Relaxed structures from a DFT study of an O vacancy in amorphous In-Zn oxide (In:Zn = 1:5)

They can include metastable forms and reference structures, such as a clean host or a free molecule. Learned potentials proposed many of the starting structures, and made any amorphous part.

A periodic cell (In12O77Zn60, charge +2), relaxed in r2SCAN:
149
Lattice="12.2446 0 0 0 12.2446 0 0 0 12.2446" pbc="T T T"
Zn 3.744 5.952 0.023
O 9.276 11.12 0.128
O 5.827 11.193 0.297
Zn 7.463 10.323 0.434
In 9.607 6.155 0.588
Zn 7.728 3.272 0.736
Zn 11.923 1.653 0.824
O 3.916 7.887 0.78
In 5.942 1.016 0.911
O 5.684 3.198 0.965
O 0.617 6.901 0.997
O 0.786 0.063 1.2
O 1.107 3.009 1.171
Zn 4.021 11.018 1.239
O 10.075 8.105 1.264
Zn 0.31 4.905 1.543
O 3.893 0.791 1.623
In 5.732 6.827 1.636
Zn 2.2 7.868 1.611
Zn 11.836 8.596 1.616
O 1.244 9.618 1.553
O 10.264 1.184 1.689
Zn 2.142 1.529 1.863
O 7.837 6.405 1.893
O 4.058 5.407 2.018
O 10.589 4.961 2.08
In 9.678 11.5 2.233
Zn 8.469 8.234 2.419
O 8.003 10.133 2.358
Zn 10.187 2.979 2.491
O 8.249 3.16 2.59
Zn 5.002 3.767 2.717
O 6.359 0.62 3.011
O 11.175 10.209 3.016
In 0.879 11.11 3.033
O 4.481 10.634 3.053
Zn 6.458 10.879 3.184
Zn 8.089 5.012 3.261
O 0.856 5.119 3.491
Zn 2.718 5.726 3.475
O 2.551 7.713 3.518
O 5.746 7.801 3.477
O 2.075 0.471 3.668
Zn 4.104 8.868 3.746
In 4.273 0.553 3.768
Zn 7.828 1.644 3.786
Zn 11.05 5.797 3.829
O 6.271 4.724 4
O 4.209 2.65 4.115
O 9.206 0.183 4.159
O 11.053 2.76 4.213
O 8.816 8.01 4.336
Zn 10.455 9.01 4.43
Zn 1.127 8.138 4.697
Zn 0.42 3.745 4.761
O 9.32 5.164 4.8
Zn 5.51 6.312 4.791
O 11.583 7.397 4.807
Zn 7.035 8.569 4.899
Zn 10.748 1.007 4.953
O 1.156 10.118 4.96
O 6.897 10.458 5.033
O 3.723 5.579 5.27
Zn 1.911 0.792 5.558
O 7.914 2.46 5.572
Zn 9.784 3.463 5.63
Zn 8.594 11.245 5.593
Zn 6.764 3.97 5.665
O 4.173 8.893 5.724
O 1.638 2.746 5.818
O 4.011 11.877 5.786
O 12.23 0.287 5.91
In 3.57 3.533 5.911
Zn 8.8 6.697 5.865
O 10.126 10.092 6.033
Zn 2.765 10.223 6.032
O 6.827 7.047 6.121
Zn 5.409 10.475 6.231
Zn 12.003 10.677 6.305
O 11.677 4.608 6.377
Zn 3.431 7.168 6.429
O 1.522 7.638 6.595
In 11.992 6.535 6.878
Zn 7.006 1.441 7.009
O 5.16 2.226 7.022
O 10.444 2.19 7.025
Zn 0.241 1.799 7.161
O 8.071 12.046 7.299
Zn 4.218 0.615 7.548
O 6.66 4.626 7.469
O 9.979 7.094 7.46
O 2.193 0.942 7.653
Zn 10.075 9.02 7.654
Zn 6.224 6.566 7.914
O 6.081 9.881 7.888
O 3.323 4.123 8.033
O 2.752 9.904 8
Zn 11.184 3.836 8.092
O 11.966 9.784 8.067
Zn 9.411 1.004 8.181
O 4.226 7 8.242
Zn 5.196 3.662 8.438
Zn 7.737 10.466 8.44
Zn 8.097 3.942 8.55
Zn 4.513 8.998 8.536
In 1.315 8.542 8.632
O 7.796 2.062 8.757
Zn 2.297 2.655 8.825
Zn 2.206 11.57 8.809
O 0.341 2.745 8.901
O 0.744 6.489 8.896
Zn 2.818 5.763 9.068
O 9.778 4.552 9.182
Zn 9.391 6.548 9.324
O 9.232 9.672 9.299
O 4.129 11.997 9.254
O 7.395 6.616 9.508
Zn 11.045 10.763 9.524
O 10.366 0.26 9.639
Zn 12.009 1.273 10.059
O 5.915 3.723 10.201
Zn 6.782 1.833 10.346
O 1.221 12.234 10.347
O 5.066 9.146 10.398
O 1.708 8.478 10.695
Zn 5.098 11.12 10.69
O 2.805 2.612 10.767
Zn 6.454 7.872 10.789
Zn 3.193 0.661 10.894
Zn 6.977 5.19 10.891
O 10.393 7.053 10.942
Zn 10.382 3.892 10.985
O 2.447 5.494 10.986
In 0.442 6.698 11.082
O 5.135 1.193 11.188
O 11.608 9.879 11.155
O 10.929 2.107 11.449
Zn 3.459 8.853 11.409
Zn 4.575 3.118 11.539
Zn 1.442 3.741 11.534
In 9.722 9.088 11.465
Zn 9.527 0.705 11.678
O 12.017 4.758 11.651
O 8.631 4.575 11.822
O 3.156 10.886 11.798
O 5.691 6.261 11.86
In 1.039 10.774 11.941
O 7.774 1.541 12.023
O 7.77 8.557 11.982

A periodic cell (In12O77Zn60, charge +2), relaxed in HSE06:
149
Lattice="12.2446 0 0 0 12.2446 0 0 0 12.2446" pbc="T T T"
Zn 3.737 5.979 0.024
O 9.29 11.127 0.134
O 5.831 11.203 0.297
Zn 7.475 10.341 0.432
In 9.597 6.164 0.588
Zn 7.719 3.27 0.738
Zn 11.925 1.651 0.824
O 3.904 7.885 0.783
In 5.929 1.016 0.911
O 5.676 3.185 0.966
O 0.623 6.907 0.978
O 0.782 0.06 1.214
O 1.109 3.006 1.17
Zn 4.033 11.028 1.239
O 10.072 8.106 1.252
Zn 0.301 4.913 1.541
O 3.892 0.794 1.632
In 5.719 6.808 1.645
Zn 2.192 7.882 1.623
Zn 11.837 8.596 1.57
O 1.236 9.629 1.555
O 10.278 1.184 1.709
Zn 2.134 1.518 1.874
O 7.826 6.415 1.884
O 4.059 5.405 2.025
O 10.582 4.978 2.071
In 9.684 11.502 2.227
Zn 8.47 8.246 2.403
O 8.006 10.149 2.353
Zn 10.182 2.988 2.499
O 8.251 3.166 2.588
Zn 4.997 3.758 2.724
O 6.345 0.627 3.009
O 11.175 10.225 3.016
In 0.875 11.099 3.037
O 4.485 10.634 3.056
Zn 6.464 10.892 3.192
Zn 8.09 5.02 3.255
O 0.853 5.117 3.489
Zn 2.716 5.732 3.488
O 2.546 7.715 3.523
O 5.742 7.789 3.467
O 2.075 0.447 3.667
Zn 4.109 8.865 3.747
In 4.269 0.544 3.767
Zn 7.825 1.644 3.777
Zn 11.05 5.801 3.829
O 6.274 4.721 4
O 9.201 0.176 4.148
O 4.202 2.634 4.125
O 11.058 2.767 4.215
O 8.827 8.009 4.316
Zn 10.463 9.011 4.428
Zn 1.13 8.146 4.712
Zn 0.424 3.753 4.772
O 9.318 5.165 4.8
Zn 5.512 6.306 4.787
O 11.587 7.397 4.812
Zn 10.747 1.008 4.919
Zn 7.043 8.548 4.875
O 1.159 10.125 4.966
O 6.906 10.435 5.03
O 3.729 5.565 5.279
Zn 1.89 0.8 5.545
O 7.918 2.457 5.565
Zn 9.792 3.462 5.624
Zn 8.599 11.237 5.586
Zn 6.794 3.979 5.66
O 4.173 8.883 5.722
O 1.65 2.75 5.815
O 4.023 11.866 5.781
O 12.214 0.293 5.899
In 3.575 3.523 5.913
Zn 8.817 6.709 5.858
O 10.132 10.084 6.034
Zn 2.775 10.219 6.039
O 6.838 7.037 6.114
Zn 5.42 10.451 6.225
Zn 12 10.685 6.307
O 11.685 4.618 6.386
Zn 3.426 7.162 6.435
O 1.516 7.628 6.603
In 11.994 6.536 6.877
Zn 7.013 1.449 7.006
O 5.155 2.213 7.026
O 10.441 2.207 7.036
Zn 0.228 1.802 7.15
O 8.079 12.047 7.287
Zn 4.194 0.607 7.538
O 6.671 4.618 7.467
O 9.996 7.099 7.461
O 2.176 0.93 7.641
Zn 10.103 9.023 7.664
Zn 6.235 6.559 7.909
O 6.076 9.9 7.903
O 3.33 4.114 8.027
O 2.741 9.893 8.005
Zn 11.184 3.841 8.098
O 11.98 9.797 8.079
Zn 9.412 1.002 8.18
O 4.233 6.996 8.239
Zn 5.205 3.656 8.429
Zn 7.746 10.476 8.43
Zn 4.511 9 8.539
Zn 8.096 3.922 8.559
In 1.309 8.536 8.628
O 7.79 2.048 8.761
Zn 2.286 2.655 8.813
Zn 2.197 11.567 8.81
O 0.337 2.738 8.893
O 0.735 6.493 8.89
Zn 2.827 5.758 9.067
O 9.773 4.548 9.188
Zn 9.39 6.542 9.328
O 9.241 9.675 9.296
O 4.109 12.004 9.259
O 7.391 6.617 9.513
Zn 11.052 10.759 9.55
O 10.371 0.257 9.633
Zn 12 1.277 10.055
O 5.927 3.723 10.196
Zn 6.788 1.835 10.362
O 5.049 9.141 10.402
O 1.209 12.227 10.352
O 1.703 8.446 10.675
Zn 5.073 11.11 10.697
O 2.805 2.61 10.755
Zn 6.45 7.881 10.799
Zn 3.187 0.667 10.879
Zn 6.967 5.202 10.901
Zn 10.384 3.901 10.997
O 2.458 5.484 10.984
O 10.391 7.054 10.95
In 0.449 6.686 11.072
O 5.136 1.183 11.19
O 11.611 9.885 11.193
Zn 3.439 8.856 11.413
O 10.928 2.107 11.454
Zn 4.585 3.1 11.522
Zn 1.455 3.742 11.545
In 9.724 9.088 11.46
O 12.027 4.763 11.646
Zn 9.526 0.712 11.687
O 8.628 4.585 11.834
O 3.14 10.878 11.809
O 5.689 6.273 11.876
O 7.767 1.536 12.037
O 7.779 8.586 11.96
In 1.033 10.8 11.956

A periodic cell (In12O77Zn60), relaxed in r2SCAN:
149
Lattice="12.2446 0 0 0 12.2446 0 0 0 12.2446" pbc="T T T"
Zn 3.755 5.958 0.067
O 9.165 11.149 0.1
Zn 7.394 10.203 0.443
O 5.817 11.165 0.399
In 9.549 6.176 0.541
Zn 7.699 3.213 0.653
O 3.923 7.9 0.786
In 5.908 0.985 0.906
Zn 11.915 1.579 0.853
O 5.695 3.151 0.997
O 0.638 6.938 1.035
O 0.805 0.036 1.206
O 10.046 8.099 1.188
O 1.027 2.993 1.32
Zn 3.975 11.05 1.278
Zn 0.312 4.975 1.565
In 5.755 6.844 1.635
Zn 11.81 8.605 1.62
O 1.256 9.643 1.595
O 3.912 0.795 1.667
Zn 2.222 7.93 1.673
Zn 2.159 1.487 1.853
O 7.832 6.357 1.939
O 10.43 1.16 2.021
O 4.109 5.393 2.046
O 10.596 5.054 2.071
In 9.615 11.375 2.156
O 7.937 10.02 2.34
Zn 10.203 3.135 2.379
Zn 8.536 8.176 2.447
O 8.274 3.151 2.521
Zn 5.004 3.722 2.754
O 11.099 10.043 2.925
O 6.303 0.615 3.032
O 4.484 10.611 3.092
In 0.769 11.114 3.117
Zn 6.467 10.874 3.227
Zn 8.087 4.97 3.335
O 0.931 5.083 3.495
Zn 2.789 5.732 3.515
O 5.725 7.746 3.51
O 2.205 0.417 3.646
O 2.563 7.684 3.566
Zn 7.773 1.656 3.728
Zn 4.103 8.865 3.818
In 4.293 0.518 3.882
Zn 11.059 5.784 3.862
O 8.982 0.083 3.984
Zn 10.674 1.048 4.05
O 4.119 2.646 4.141
O 6.29 4.606 4.067
O 11.076 2.938 4.18
O 8.902 7.92 4.337
Zn 0.64 3.509 4.458
Zn 10.54 8.936 4.491
O 11.995 12.19 4.693
Zn 5.518 6.229 4.799
O 11.658 7.317 4.845
Zn 1.182 8.134 4.833
O 9.397 5.101 4.857
Zn 7.109 8.488 4.861
O 1.28 10.074 5.032
O 6.96 10.369 5.039
Zn 1.463 0.716 5.342
O 3.73 5.52 5.329
O 7.952 2.44 5.523
Zn 8.68 11.207 5.541
Zn 9.743 3.324 5.611
Zn 6.673 3.865 5.793
O 4.13 8.853 5.786
O 1.566 2.655 5.888
Zn 8.872 6.655 5.917
In 3.563 3.454 5.992
O 6.883 6.952 6.042
O 10.193 10.074 6.024
O 4.276 11.816 5.981
Zn 2.848 10.342 6.133
Zn 5.531 10.244 6.308
Zn 12.008 10.855 6.254
Zn 3.434 7.124 6.497
O 1.519 7.561 6.704
Zn 7.108 1.402 7.001
O 5.282 2.325 6.952
In 12.069 6.246 6.95
O 0.875 0.071 7.112
O 10.573 2.419 7.13
O 8.234 12.067 7.208
Zn 0.202 1.868 7.252
O 6.72 4.694 7.532
O 9.992 7.131 7.482
Zn 4.695 0.475 7.743
Zn 10.055 9.066 7.689
O 6.311 9.318 7.803
Zn 6.319 6.762 7.887
Zn 9.485 1.075 8.117
O 3.337 4.145 8.082
Zn 11.357 4.053 8.118
O 11.949 9.806 8.104
O 2.833 10.042 8.148
O 4.25 7.004 8.304
Zn 5.242 3.726 8.444
Zn 7.524 10.681 8.531
Zn 8.153 3.971 8.584
In 1.327 8.624 8.647
Zn 4.547 9.012 8.56
Zn 1.911 11.74 8.638
O 7.878 2.103 8.721
O 3.201 0.955 8.818
O 0.445 2.795 8.99
O 0.866 6.577 9.043
Zn 2.421 2.73 9.073
Zn 2.819 5.82 9.126
O 6.063 11.988 9.077
O 9.841 4.556 9.234
Zn 9.416 6.55 9.297
O 9.167 9.79 9.3
O 7.413 6.598 9.536
Zn 11.037 10.806 9.519
O 10.365 0.331 9.633
Zn 11.991 1.351 10.139
Zn 6.648 1.523 10.135
O 5.901 3.614 10.227
O 5.083 9.231 10.421
O 1.115 12.226 10.387
Zn 6.418 7.864 10.736
Zn 5.266 11.225 10.721
Zn 6.926 5.138 10.847
O 1.674 8.639 10.779
Zn 3.047 0.657 10.89
O 10.405 7.067 10.916
Zn 10.38 3.884 11.017
O 2.76 2.661 11.058
O 2.436 5.533 11.064
In 0.457 6.758 11.133
O 4.984 1.075 11.19
O 11.518 9.967 11.217
Zn 9.398 0.646 11.44
Zn 3.48 8.927 11.429
In 9.666 9.092 11.378
O 10.83 2.079 11.565
Zn 4.589 3.056 11.58
Zn 1.412 3.806 11.688
O 11.991 4.789 11.716
O 8.607 4.567 11.816
O 3.182 10.955 11.767
O 7.686 1.49 11.911
O 5.691 6.25 11.857
In 1.051 10.715 11.939
O 7.749 8.482 11.955

A periodic cell (In12O77Zn60), relaxed in HSE06:
149
Lattice="12.2446 0 0 0 12.2446 0 0 0 12.2446" pbc="T T T"
Zn 3.751 5.992 0.066
O 9.186 11.161 0.114
Zn 7.417 10.23 0.445
O 5.826 11.173 0.393
In 9.54 6.182 0.547
Zn 7.692 3.208 0.653
O 3.913 7.907 0.792
In 5.901 0.984 0.902
Zn 11.917 1.582 0.857
O 5.689 3.139 0.996
O 0.636 6.949 1.02
O 0.8 0.033 1.212
O 10.037 8.093 1.183
O 1.032 2.992 1.321
Zn 3.991 11.061 1.276
Zn 0.299 4.99 1.566
In 5.74 6.829 1.649
Zn 11.801 8.62 1.588
O 1.248 9.656 1.595
O 3.917 0.799 1.669
Zn 2.208 7.943 1.678
Zn 2.153 1.471 1.857
O 7.818 6.366 1.933
O 10.427 1.165 2.016
O 10.586 5.065 2.068
O 4.109 5.395 2.053
In 9.623 11.376 2.158
O 7.943 10.032 2.337
Zn 10.195 3.144 2.394
Zn 8.532 8.184 2.441
O 8.272 3.155 2.519
Zn 4.999 3.717 2.756
O 11.098 10.05 2.916
O 6.296 0.619 3.026
O 4.492 10.612 3.093
In 0.77 11.108 3.118
Zn 6.474 10.882 3.23
Zn 8.079 4.973 3.33
O 0.929 5.085 3.493
Zn 2.787 5.737 3.525
O 5.725 7.739 3.505
O 2.217 0.395 3.641
O 2.559 7.686 3.566
Zn 7.777 1.65 3.718
Zn 4.107 8.862 3.815
In 4.294 0.514 3.873
Zn 11.048 5.792 3.865
O 8.991 0.08 3.975
Zn 10.686 1.041 4.031
O 6.288 4.606 4.069
O 4.124 2.634 4.155
O 11.071 2.934 4.183
O 8.901 7.924 4.329
Zn 0.626 3.524 4.467
Zn 10.539 8.94 4.489
O 12.009 12.192 4.674
Zn 5.524 6.227 4.8
O 11.657 7.323 4.844
Zn 1.183 8.135 4.841
O 9.392 5.104 4.855
Zn 7.109 8.479 4.862
O 1.28 10.075 5.029
O 6.967 10.36 5.035
Zn 1.47 0.717 5.33
O 3.735 5.509 5.336
O 7.952 2.433 5.516
Zn 8.685 11.206 5.537
Zn 9.739 3.322 5.607
Zn 6.674 3.848 5.785
O 4.13 8.848 5.782
O 1.574 2.655 5.874
Zn 8.877 6.662 5.914
In 3.561 3.449 5.992
O 6.885 6.949 6.049
O 10.207 10.078 6.024
O 4.27 11.818 5.976
Zn 2.849 10.329 6.139
Zn 12.017 10.859 6.248
Zn 5.528 10.251 6.29
Zn 3.426 7.122 6.5
O 1.511 7.555 6.713
O 5.279 2.318 6.949
In 12.063 6.253 6.942
Zn 7.121 1.406 7.005
O 0.873 0.075 7.099
O 10.573 2.424 7.128
Zn 0.202 1.872 7.238
O 8.243 12.068 7.202
O 6.726 4.68 7.524
O 9.995 7.139 7.485
Zn 4.68 0.475 7.744
Zn 10.08 9.073 7.695
O 6.297 9.348 7.797
Zn 6.315 6.729 7.888
Zn 9.49 1.072 8.123
O 3.339 4.128 8.077
Zn 11.356 4.052 8.125
O 11.962 9.813 8.126
O 2.82 10.026 8.149
O 4.25 6.994 8.3
Zn 5.248 3.72 8.436
Zn 7.528 10.686 8.52
Zn 8.154 3.959 8.588
Zn 4.55 9.002 8.556
Zn 1.892 11.729 8.632
O 7.882 2.098 8.721
In 1.321 8.617 8.653
O 3.187 0.936 8.822
O 0.446 2.784 8.976
O 0.869 6.579 9.048
Zn 2.419 2.718 9.073
Zn 2.813 5.81 9.123
O 6.069 12 9.077
O 9.837 4.554 9.239
Zn 9.414 6.545 9.301
O 9.18 9.789 9.305
O 7.404 6.592 9.539
O 10.365 0.327 9.638
Zn 11.041 10.799 9.55
Zn 11.987 1.349 10.132
Zn 6.654 1.513 10.139
O 5.908 3.619 10.222
O 5.072 9.23 10.418
O 1.101 12.21 10.387
Zn 6.421 7.874 10.745
Zn 5.274 11.22 10.716
O 1.669 8.626 10.772
Zn 3.04 0.653 10.885
Zn 6.915 5.15 10.865
O 10.4 7.064 10.927
Zn 10.386 3.897 11.03
O 2.76 2.655 11.053
O 2.445 5.525 11.067
In 0.466 6.75 11.13
O 4.982 1.064 11.192
O 11.517 9.961 11.256
Zn 3.47 8.939 11.431
In 9.67 9.084 11.373
Zn 9.407 0.656 11.454
O 10.842 2.085 11.562
Zn 4.598 3.035 11.564
Zn 1.429 3.807 11.706
O 12.002 4.797 11.719
O 8.605 4.576 11.831
O 3.167 10.956 11.776
O 7.68 1.485 11.917
O 5.691 6.269 11.877
O 7.758 8.517 11.935
In 1.047 10.726 11.949

A periodic cell (In12O77Zn60), relaxed in r2SCAN:
149
Lattice="12.2446 0 0 0 12.2446 0 0 0 12.2446" pbc="T T T"
Zn 3.731 5.958 0.019
O 9.163 11.146 0.191
O 5.824 11.181 0.409
In 9.591 6.167 0.519
Zn 7.381 10.186 0.459
Zn 7.626 3.328 0.703
Zn 11.928 1.58 0.762
O 3.912 7.877 0.754
In 5.88 1.011 0.94
O 5.652 3.195 1.013
O 0.636 6.874 1.024
O 0.777 0.033 1.195
O 1.01 2.985 1.242
O 10.046 8.106 1.166
Zn 3.971 11.064 1.27
O 1.221 9.617 1.535
Zn 0.335 4.913 1.624
In 5.719 6.801 1.637
Zn 2.211 7.906 1.637
Zn 11.819 8.53 1.646
O 3.899 0.809 1.668
O 10.314 1.172 1.829
Zn 2.135 1.497 1.86
O 7.817 6.323 1.903
O 4.057 5.389 2.038
O 10.609 5.069 2.069
In 9.613 11.268 2.245
Zn 10.194 3.162 2.4
Zn 8.517 8.119 2.429
O 7.906 9.96 2.364
O 8.262 3.164 2.539
Zn 4.959 3.735 2.776
O 11.124 9.98 2.943
O 6.304 0.615 3.053
O 4.482 10.61 3.08
In 0.787 11.091 3.084
Zn 6.457 10.873 3.235
Zn 8.068 4.975 3.357
Zn 2.738 5.712 3.529
O 2.572 7.679 3.527
O 5.723 7.724 3.507
O 2.212 0.396 3.598
O 0.89 5.07 3.56
Zn 7.768 1.669 3.748
Zn 4.107 8.862 3.804
In 4.29 0.512 3.895
Zn 11.071 5.758 3.913
O 9.001 0.087 3.976
Zn 10.674 1.07 4.009
O 6.272 4.593 4.088
O 4.129 2.634 4.166
O 11.071 2.921 4.157
O 8.884 7.888 4.327
Zn 10.506 8.918 4.498
O 11.984 12.183 4.627
O 9.379 5.094 4.846
Zn 5.506 6.216 4.811
Zn 1.216 8.166 4.786
Zn 0.456 3.776 4.92
O 11.676 7.356 4.857
Zn 7.101 8.492 4.858
O 1.304 10.088 4.982
O 6.98 10.378 5.045
Zn 1.427 0.793 5.247
O 3.708 5.527 5.338
O 7.991 2.432 5.543
Zn 8.689 11.236 5.563
Zn 9.808 3.327 5.657
Zn 6.639 3.79 5.803
O 4.132 8.885 5.768
Zn 8.825 6.616 5.909
O 1.603 2.607 5.967
In 3.556 3.447 6.004
O 10.193 10.074 6.005
O 4.297 11.831 5.974
O 6.86 6.959 6.056
Zn 2.836 10.382 6.143
Zn 12.025 10.842 6.215
Zn 5.533 10.26 6.3
O 11.828 4.686 6.486
Zn 3.457 7.16 6.483
O 1.574 7.7 6.699
O 5.372 2.341 6.955
In 12.011 6.643 6.96
O 0.99 12.226 7.018
Zn 7.293 1.417 7.086
O 10.559 2.227 7.12
Zn 0.199 1.723 7.26
O 8.33 12.038 7.271
O 6.785 4.664 7.548
O 9.968 7.162 7.479
Zn 4.752 0.515 7.717
Zn 10.02 9.133 7.705
O 6.308 9.344 7.801
Zn 6.322 6.711 7.898
O 3.36 4.143 8.086
O 11.907 9.809 8.084
Zn 11.325 3.853 8.152
O 2.859 10.054 8.168
Zn 9.709 0.84 8.32
O 4.259 7.003 8.294
Zn 5.262 3.721 8.448
Zn 7.497 10.703 8.543
Zn 8.194 3.871 8.582
Zn 4.559 9.015 8.561
Zn 1.963 11.778 8.627
In 1.308 8.708 8.69
O 3.254 0.982 8.797
O 8.084 1.995 8.841
O 0.433 2.678 9.006
Zn 2.396 2.719 9.041
O 0.781 6.597 8.956
Zn 2.812 5.826 9.075
O 6.08 12.02 9.098
O 9.868 4.569 9.195
Zn 9.413 6.536 9.31
O 9.177 9.896 9.303
Zn 10.913 11.072 9.387
O 7.422 6.615 9.539
Zn 11.806 1.088 9.906
Zn 6.71 1.502 10.177
O 5.974 3.581 10.213
O 1.173 0.031 10.379
O 5.075 9.237 10.43
Zn 6.42 7.877 10.747
Zn 5.257 11.241 10.731
Zn 6.948 5.145 10.826
O 1.625 8.621 10.795
Zn 3.057 0.706 10.877
O 10.432 7.106 10.896
O 2.796 2.72 11.023
Zn 10.37 3.803 10.969
O 2.398 5.572 10.999
In 0.434 6.713 11.1
O 11.467 10.184 11.052
O 4.99 1.086 11.204
In 9.715 9.152 11.35
O 10.816 1.938 11.394
Zn 3.457 8.942 11.424
Zn 4.616 3.075 11.56
Zn 1.377 3.788 11.615
O 11.949 4.748 11.658
O 8.634 4.558 11.798
O 5.686 6.233 11.841
O 3.169 10.944 11.77
O 7.794 8.52 11.897
In 1.021 10.741 11.899
O 7.632 1.561 12.02
Zn 9.381 0.802 12.093

A periodic cell (In12O77Zn60), relaxed in HSE06:
149
Lattice="12.2446 0 0 0 12.2446 0 0 0 12.2446" pbc="T T T"
Zn 3.724 5.995 0.017
O 9.183 11.159 0.206
O 5.832 11.189 0.406
In 9.584 6.173 0.524
Zn 7.403 10.212 0.459
Zn 7.618 3.322 0.704
Zn 11.932 1.586 0.77
O 3.902 7.885 0.763
In 5.872 1.01 0.938
O 5.646 3.184 1.013
O 0.635 6.885 1.01
O 0.774 0.034 1.206
O 1.017 2.989 1.244
O 10.037 8.102 1.157
Zn 3.983 11.077 1.271
O 1.21 9.631 1.538
Zn 0.325 4.926 1.625
In 5.705 6.787 1.649
Zn 2.199 7.922 1.642
Zn 11.81 8.539 1.624
O 3.904 0.815 1.673
O 10.322 1.182 1.837
Zn 2.131 1.486 1.87
O 7.803 6.331 1.898
O 4.058 5.391 2.045
O 10.602 5.083 2.063
In 9.615 11.259 2.247
Zn 10.189 3.179 2.412
Zn 8.515 8.124 2.424
O 7.908 9.966 2.36
O 8.262 3.167 2.537
Zn 4.956 3.73 2.779
O 11.12 9.983 2.937
O 6.296 0.617 3.047
O 4.487 10.61 3.082
In 0.786 11.088 3.087
Zn 6.46 10.877 3.236
Zn 8.063 4.978 3.353
Zn 2.735 5.719 3.54
O 2.565 7.682 3.528
O 5.721 7.716 3.501
O 2.224 0.376 3.599
O 0.885 5.07 3.561
Zn 7.774 1.659 3.736
Zn 4.11 8.858 3.802
In 4.291 0.509 3.889
Zn 11.071 5.761 3.919
O 9.01 0.081 3.963
Zn 10.691 1.063 3.974
O 6.272 4.591 4.09
O 4.135 2.623 4.179
O 11.067 2.917 4.157
O 8.887 7.892 4.32
Zn 10.509 8.919 4.5
O 11.995 12.184 4.609
O 9.378 5.096 4.843
Zn 5.513 6.212 4.81
Zn 1.217 8.168 4.797
Zn 0.449 3.778 4.925
O 11.675 7.359 4.867
Zn 7.103 8.481 4.852
O 1.302 10.089 4.982
O 6.986 10.366 5.038
Zn 1.435 0.784 5.243
O 3.715 5.517 5.344
O 7.986 2.421 5.534
Zn 9.798 3.316 5.641
Zn 8.693 11.232 5.555
Zn 6.639 3.773 5.798
O 4.131 8.879 5.764
Zn 8.835 6.622 5.904
O 1.611 2.605 5.951
In 3.552 3.442 6.001
O 10.203 10.076 6.006
O 4.294 11.832 5.97
O 6.867 6.955 6.058
Zn 2.839 10.369 6.146
Zn 12.029 10.847 6.211
Zn 5.531 10.262 6.282
O 11.843 4.699 6.494
Zn 3.453 7.157 6.486
O 1.569 7.688 6.706
O 5.363 2.335 6.953
In 12.013 6.646 6.961
O 0.979 12.233 7.014
Zn 7.298 1.417 7.085
O 10.556 2.242 7.118
Zn 0.196 1.732 7.25
O 8.33 12.037 7.26
O 6.787 4.652 7.542
O 9.983 7.163 7.481
Zn 4.736 0.514 7.721
Zn 10.041 9.135 7.708
O 6.295 9.368 7.797
Zn 6.321 6.689 7.896
Zn 11.319 3.856 8.148
O 3.36 4.13 8.078
O 11.923 9.799 8.094
O 2.846 10.042 8.169
Zn 9.703 0.846 8.308
O 4.258 6.994 8.292
Zn 5.266 3.715 8.441
Zn 7.5 10.707 8.533
Zn 8.192 3.863 8.588
Zn 4.56 9.008 8.56
Zn 1.942 11.769 8.623
In 1.311 8.696 8.693
O 3.239 0.964 8.801
O 8.076 1.992 8.836
O 0.435 2.679 8.992
Zn 2.396 2.71 9.04
O 0.777 6.598 8.956
Zn 2.808 5.816 9.074
O 6.084 12.027 9.099
O 9.863 4.566 9.198
Zn 9.412 6.531 9.315
O 9.188 9.894 9.303
Zn 10.935 11.053 9.405
O 7.415 6.611 9.541
Zn 11.813 1.109 9.92
Zn 6.715 1.494 10.182
O 5.977 3.589 10.209
O 1.162 0.017 10.384
O 5.064 9.236 10.427
Zn 5.264 11.236 10.73
Zn 6.934 5.159 10.841
Zn 6.423 7.887 10.752
O 1.626 8.598 10.782
Zn 3.05 0.703 10.874
O 10.429 7.102 10.904
O 2.798 2.716 11.016
Zn 10.375 3.821 10.98
O 2.404 5.567 11
In 0.439 6.708 11.096
O 11.472 10.167 11.085
O 4.988 1.074 11.207
In 9.719 9.146 11.34
O 10.817 1.951 11.406
Zn 3.448 8.954 11.429
Zn 4.625 3.053 11.546
Zn 1.393 3.793 11.632
O 11.96 4.757 11.658
O 8.63 4.571 11.812
O 3.152 10.943 11.782
O 5.683 6.253 11.859
O 7.803 8.556 11.871
In 1.015 10.755 11.913
O 7.626 1.555 12.031
Zn 9.383 0.815 12.109
